Relaxed point defects in BeZnS2 (Pca21)

Each is one defect in a periodic cell, named by the atoms that it adds and removes. Nearby atoms may have rearranged, and its site needn't be the most stable one. Unless it was free, the lattice is the bulk crystal's, which may come from another functional.

P in place of one S atom (Be16PS31Zn16, charge -1), relaxed in r2SCAN:
64
Lattice="6.2359 -7.2707 0 -6.2359 -7.2707 0 0 0 -11.8638" pbc="T T T"
Zn -0.51 -13.642 -11.863
Be -0.571 -9.984 -11.862
Zn -3.65 -8.15 -11.854
Zn 2.567 -8.193 -11.852
Be -3.692 -4.54 -11.853
Be -0.573 -2.731 -11.861
Zn -0.543 -6.337 -11.849
P -3.77 -4.683 -9.757
S -0.644 -9.853 -9.743
S 2.503 -4.668 -9.739
S -0.612 -2.608 -9.74
S -0.489 -13.775 -9.546
S -3.594 -8.07 -9.54
S 2.64 -8.056 -9.54
S -0.445 -6.478 -9.539
Zn -1.55 -11.812 -8.906
Zn 1.575 -10.064 -8.92
Be -1.579 -8.165 -8.922
Be 4.646 -8.193 -8.925
Be -4.701 -6.352 -8.912
Be 1.55 -6.372 -8.914
Zn -1.68 -4.552 -8.919
Zn 1.541 -2.727 -8.905
S -1.617 -8.279 -6.793
S 4.617 -8.303 -6.796
S -4.743 -6.257 -6.775
S 1.515 -6.242 -6.789
S -1.451 -11.7 -6.571
S 1.656 -10.092 -6.55
S -1.431 -4.423 -6.567
S 1.671 -2.834 -6.571
Be 0.584 -11.813 -5.943
Be -2.539 -9.989 -5.946
Be 3.686 -10.006 -5.942
Zn 0.537 -8.166 -5.936
Zn 3.667 -6.372 -5.938
Zn -2.582 -6.336 -5.948
Be 0.581 -4.543 -5.939
Zn 0.531 -0.907 -5.936
S 0.625 -11.935 -3.812
S -2.482 -9.871 -3.809
S 3.744 -9.871 -3.81
S 0.644 -4.66 -3.809
S 0.464 -8.037 -3.615
S -2.652 -6.483 -3.622
S 3.591 -6.486 -3.612
S 0.463 -0.797 -3.616
Zn -1.534 -11.82 -2.96
Zn 1.571 -9.979 -2.975
Be -1.541 -8.164 -2.968
Be 4.695 -8.184 -2.961
Be -4.666 -6.37 -2.982
Be 1.582 -6.356 -2.964
Zn -1.532 -4.547 -2.979
Zn 1.589 -2.719 -2.955
S -1.499 -8.278 -0.859
S 4.729 -8.296 -0.852
S -4.617 -6.248 -0.893
S 1.62 -6.245 -0.853
S 1.442 -10.1 -0.675
S -1.656 -4.423 -0.678
S -1.656 -11.705 -0.641
S 1.465 -2.83 -0.638
Be 2.552 -4.541 0

P in place of one S atom (Be16PS31Zn16, charge +1), relaxed in r2SCAN:
64
Lattice="6.2359 -7.2707 0 -6.2359 -7.2707 0 0 0 -11.8638" pbc="T T T"
Be -0.571 -9.992 -11.858
Zn -0.529 -6.391 -11.836
Be 2.588 -4.541 -11.847
S -0.518 -2.663 -9.807
S -0.573 -9.871 -9.732
S -3.665 -4.658 -9.745
S 2.557 -4.709 -9.717
S -0.356 -13.707 -9.631
S -3.532 -8.059 -9.552
S -0.373 -6.518 -9.523
Be 5.014 -8.185 -9.034
Zn -1.518 -11.83 -8.876
Be -1.533 -8.181 -8.889
S 2.884 -8.097 -8.885
Be -4.619 -6.354 -8.941
Zn -1.504 -4.563 -8.888
Zn 1.622 -2.741 -8.916
Zn 1.542 -10.077 -8.822
Be 1.58 -6.312 -8.737
P 4.175 -8.27 -7.076
S -1.657 -8.284 -6.786
S -4.777 -6.215 -6.824
S 1.39 -6.171 -6.683
S -1.521 -11.695 -6.565
S -1.526 -4.42 -6.575
S 1.605 -2.832 -6.59
S 1.521 -10.163 -6.514
Be 3.537 -10.037 -5.981
Be 0.472 -11.841 -5.899
Be -2.575 -9.984 -5.939
Zn 0.479 -8.167 -5.904
Zn -2.614 -6.358 -5.933
Zn 3.586 -6.348 -5.937
Be 0.472 -4.499 -5.883
Zn 0.708 -0.866 -5.939
S 0.589 -11.957 -3.787
S -2.507 -9.855 -3.818
S 3.709 -9.862 -3.842
S 0.587 -4.636 -3.778
S 0.434 -0.786 -3.668
S 0.456 -8.048 -3.588
S -2.67 -6.486 -3.622
S 3.558 -6.469 -3.613
Zn -1.58 -11.802 -2.975
Zn 1.544 -10.013 -2.992
Be -1.552 -8.168 -2.967
Be 4.667 -8.17 -3.024
Be -4.667 -6.365 -2.985
Be 1.551 -6.337 -2.983
Zn -1.588 -4.537 -2.975
Zn 1.576 -2.71 -2.973
S -1.481 -8.299 -0.853
S 4.801 -8.302 -0.884
S -4.58 -6.256 -0.879
S 1.621 -6.227 -0.84
S -1.649 -11.694 -0.651
S -1.635 -4.453 -0.653
S 1.498 -2.844 -0.657
S 1.466 -10.136 -0.626
Zn 2.603 -8.21 -0.443
Zn -0.492 -13.604 -0.07
Zn -3.625 -8.18 -0.005
Be -3.64 -4.562 -0.008
Be -0.518 -2.771 -0.048

P in place of one S atom (Be16PS31Zn16, charge +3), relaxed in r2SCAN:
64
Lattice="6.2359 -7.2707 0 -6.2359 -7.2707 0 0 0 -11.8638" pbc="T T T"
Be 2.532 -4.597 -11.861
Be -0.724 -9.984 -11.782
Zn 2.616 -8.198 -11.804
P 1.879 -11.54 -10.305
S 0.202 -12.857 -9.881
S -0.759 -9.665 -9.695
S 2.526 -4.665 -9.725
S -0.614 -2.52 -9.74
S -3.606 -8.017 -9.564
S 2.642 -7.99 -9.503
S -0.471 -6.421 -9.546
Zn 1.613 -2.725 -8.856
Zn -1.609 -11.605 -8.836
Zn 1.371 -9.796 -8.78
Be -1.633 -8.044 -8.822
Be 1.545 -6.309 -8.839
Be 4.363 -8.597 -8.687
Be -4.773 -6.675 -8.682
Zn -1.119 -4.468 -8.713
S -1.624 -8.299 -6.76
S 1.481 -6.257 -6.756
S 4.614 -8.298 -6.727
S -4.75 -6.278 -6.74
S -1.462 -11.732 -6.566
S 1.675 -2.873 -6.566
S 1.653 -10.116 -6.538
S -1.46 -4.435 -6.506
Be 0.535 -11.829 -5.93
Be -2.542 -10.015 -5.916
Be 3.688 -10.007 -5.883
Zn 0.507 -8.159 -5.878
Zn -2.568 -6.401 -5.922
Zn 3.609 -6.355 -5.887
Be 0.597 -4.568 -5.873
Zn 0.554 -0.992 -5.893
S 0.606 -12.01 -3.808
S -2.491 -9.899 -3.806
S 3.785 -9.915 -3.769
S 0.679 -4.711 -3.779
S -2.614 -6.518 -3.636
S 3.598 -6.523 -3.586
S 0.457 -0.852 -3.62
S 0.475 -8.09 -3.548
Zn 1.577 -10.039 -3.337
Be -4.625 -6.457 -3.089
Zn -1.573 -11.834 -2.977
Be -1.552 -8.223 -2.972
Be 4.702 -8.191 -2.955
Zn -1.48 -4.607 -3.002
Be 1.611 -6.403 -2.937
Zn 1.591 -2.753 -2.944
S -4.59 -6.396 -1.019
S -1.494 -8.312 -0.856
S 4.734 -8.313 -0.818
S 1.635 -6.325 -0.822
S -1.586 -4.47 -0.68
S -1.698 -11.699 -0.647
S 1.45 -2.891 -0.616
Be -3.535 -4.826 -0.336
Zn -0.502 -13.609 -0.223
S 1.419 -10.315 -0.222
Zn -3.646 -8.252 -0.038
Zn -0.512 -6.407 -0.012
Be -0.56 -2.739 -0.032

P in place of one S atom (Be16PS31Zn16, atomic moments summing to 0.6 μB), relaxed in r2SCAN:
64
Lattice="6.2359 -7.2707 0 -6.2359 -7.2707 0 0 0 -11.8638" pbc="T T T"
Be -0.573 -9.997 -11.862
S -0.616 -2.625 -9.774
S -0.628 -9.873 -9.735
S -3.743 -4.658 -9.742
S 2.492 -4.663 -9.739
S -0.455 -13.741 -9.563
S -3.582 -8.051 -9.541
S 2.656 -8.053 -9.545
S -0.456 -6.489 -9.539
Be 4.698 -8.188 -8.951
Zn -1.579 -11.824 -8.897
Zn 1.539 -9.985 -8.898
Be -1.573 -8.178 -8.902
Be -4.694 -6.357 -8.915
Be 1.554 -6.365 -8.896
Zn -1.577 -4.551 -8.904
Zn 1.536 -2.718 -8.909
S -1.618 -8.296 -6.788
P 4.557 -8.338 -6.845
S 1.546 -6.251 -6.778
S -4.754 -6.228 -6.794
S -1.469 -11.667 -6.574
S 1.662 -10.105 -6.574
S -1.447 -4.485 -6.577
S 1.614 -2.811 -6.576
Be 0.563 -11.794 -5.93
Be -2.56 -9.978 -5.933
Be 3.709 -10.049 -5.914
Zn 0.542 -8.167 -5.935
Zn -2.592 -6.387 -5.934
Zn 3.744 -6.382 -5.918
Be 0.584 -4.56 -5.927
Zn 0.531 -0.849 -5.883
S 0.626 -11.931 -3.805
S -2.49 -9.873 -3.811
S 3.746 -9.891 -3.789
S 0.63 -4.666 -3.803
S 0.467 -8.054 -3.613
S -2.657 -6.494 -3.616
S 3.582 -6.481 -3.595
S 0.458 -0.78 -3.585
Zn -1.541 -11.821 -2.966
Zn 1.583 -9.988 -2.961
Be -1.541 -8.177 -2.969
Be 4.675 -8.181 -2.955
Be -4.66 -6.352 -2.964
Be 1.576 -6.362 -2.966
Zn -1.541 -4.561 -2.964
Zn 1.584 -2.722 -2.97
S -1.5 -8.299 -0.856
S -4.621 -6.239 -0.857
S 1.62 -6.242 -0.853
S 4.737 -8.296 -0.85
S 1.461 -2.832 -0.651
S -1.664 -11.696 -0.645
S 1.454 -10.105 -0.638
S -1.659 -4.445 -0.644
Zn -0.538 -13.625 -0.004
Zn -3.652 -8.167 -0.001
Zn 2.584 -8.171 0
Zn -0.528 -6.375 0
Be -3.687 -4.538 -0.006
Be 2.548 -4.537 -0.005
Be -0.567 -2.739 -0.021

P in place of one S atom (Be16PS31Zn16, charge +2, atomic moments summing to 0.6 μB), loosely relaxed in r2SCAN:
64
Lattice="6.2359 -7.2707 0 -6.2359 -7.2707 0 0 0 -11.8638" pbc="T T T"
Be -0.577 -9.991 -11.862
Be 2.581 -4.535 -11.859
S -0.562 -2.645 -9.79
S -0.571 -9.868 -9.737
S -3.69 -4.688 -9.74
S 2.534 -4.651 -9.726
S -0.382 -13.69 -9.611
S -3.536 -8.058 -9.549
S -0.388 -6.509 -9.543
Be 5.04 -8.159 -9.034
Zn -1.539 -11.787 -8.896
Be -1.523 -8.185 -8.884
Be -4.611 -6.372 -8.921
Zn -1.532 -4.579 -8.906
Zn 1.617 -2.707 -8.91
Zn 1.563 -10.08 -8.85
P 2.786 -8.105 -8.846
Be 1.551 -6.216 -8.78
S 4.103 -8.252 -7.127
S -1.644 -8.294 -6.785
S -4.763 -6.239 -6.809
S 1.377 -6.196 -6.708
S -1.495 -11.72 -6.581
S -1.503 -4.393 -6.597
S 1.634 -2.855 -6.59
S 1.523 -10.177 -6.515
Be 3.522 -10.075 -5.965
Be 0.495 -11.868 -5.881
Be -2.548 -10.004 -5.93
Zn 0.471 -8.19 -5.876
Zn -2.577 -6.346 -5.941
Zn 3.519 -6.252 -5.889
Be 0.48 -4.49 -5.873
Zn -5.31 -8.154 -5.798
S 3.726 -9.865 -3.86
S 0.605 -11.976 -3.781
S -2.494 -9.876 -3.813
S 0.605 -4.647 -3.782
S 0.468 -8.067 -3.574
S -2.649 -6.488 -3.63
S 3.572 -6.494 -3.614
S 0.47 -0.795 -3.602
Zn -1.556 -11.819 -2.964
Zn 1.559 -10.035 -2.985
Be -1.546 -8.18 -2.967
Be 4.686 -8.187 -3.02
Be -4.638 -6.366 -2.957
Be 1.554 -6.354 -2.98
Zn -1.568 -4.544 -2.973
Zn 1.596 -2.735 -2.939
S -1.483 -8.301 -0.857
S 4.788 -8.299 -0.88
S -4.574 -6.258 -0.862
S 1.626 -6.232 -0.839
S -1.641 -4.445 -0.652
S -1.65 -11.7 -0.645
S 1.463 -10.146 -0.624
S 1.489 -2.843 -0.636
Zn 2.586 -8.221 -0.451
Zn -0.491 -13.607 -0.074
Be -0.533 -2.76 -0.053
Zn -3.62 -8.184 -0.002
Zn -0.533 -6.384 -0.002
Be -3.646 -4.567 -0.004
